Relaxed structures from a DFT study of the gas-phase reaction SiCl3(CH2CH2CH3) + Si(NH2)(OSiH3)3 → Si(OSiH3)3(NHSiCl2(CH2CH2CH3)) + HCl; second reactant: a molecular model of an amino group on oxide, surface modeled: silicon oxynitride

They can include metastable forms and fragments. Learned potentials proposed many of the starting structures.

A free molecule (3 C, 2 Cl, 17 H, 1 N, 3 O and 5 Si atoms, singlet), relaxed in ωB97X-D3(BJ):
31
pbc="F F F"
C -1.191 3.229 -2.006
H -2.019 3.879 -1.685
H -0.504 3.834 -2.62
H -1.61 2.442 -2.654
C -0.463 2.62 -0.808
H -0.084 3.425 -0.155
H -1.178 2.045 -0.196
C 0.698 1.704 -1.219
H 0.336 0.884 -1.86
H 1.447 2.258 -1.811
Si 1.561 0.945 0.224
Cl 2.98 -0.37 -0.491
Cl 2.541 2.397 1.292
N 0.547 0.139 1.335
H 0.594 0.454 2.293
Si -0.233 -1.348 0.998
O 0.541 -2.623 1.629
Si 2.05 -3.018 2.149
H 2.702 -1.831 2.758
H 1.911 -4.087 3.166
H 2.869 -3.512 1.015
O -1.737 -1.348 1.605
Si -2.984 -0.279 1.539
H -3.192 0.183 0.142
H -2.687 0.897 2.397
H -4.203 -0.962 2.031
O -0.269 -1.452 -0.62
Si 0.28 -2.417 -1.835
H -0.841 -3.256 -2.325
H 1.379 -3.287 -1.354
H 0.76 -1.544 -2.933

The reactants' complex (3 C, 3 Cl, 18 H, 1 N, 3 O and 5 Si atoms, singlet), relaxed in ωB97X-D3(BJ):
33
pbc="F F F"
C 2.009 1.392 -1.848
H 3.017 1.065 -2.15
H 1.344 0.515 -1.887
H 1.652 2.12 -2.595
C 2.022 1.999 -0.447
H 2.379 1.243 0.271
H 2.747 2.828 -0.401
C 0.641 2.507 -0.01
H -0.124 1.722 -0.121
H 0.316 3.362 -0.626
Si 0.577 3.026 1.752
Cl 1.939 4.489 2.147
Cl 1.006 1.455 2.99
Cl -1.265 3.73 2.263
N -1.935 0.244 1.355
H -1.519 0.53 2.228
H -2.918 0.462 1.321
Si -1.322 -1.088 0.507
O 0.291 -0.897 0.359
Si 1.571 -1.823 0.815
H 1.397 -3.216 0.328
H 2.79 -1.238 0.207
H 1.702 -1.836 2.292
O -1.579 -2.537 1.211
Si -1.927 -4.041 0.645
H -1.447 -5.028 1.643
H -3.393 -4.189 0.463
H -1.247 -4.277 -0.655
O -2.028 -1.139 -0.959
Si -1.734 -0.489 -2.439
H -0.52 -1.101 -3.033
H -1.532 0.979 -2.326
H -2.908 -0.767 -3.3
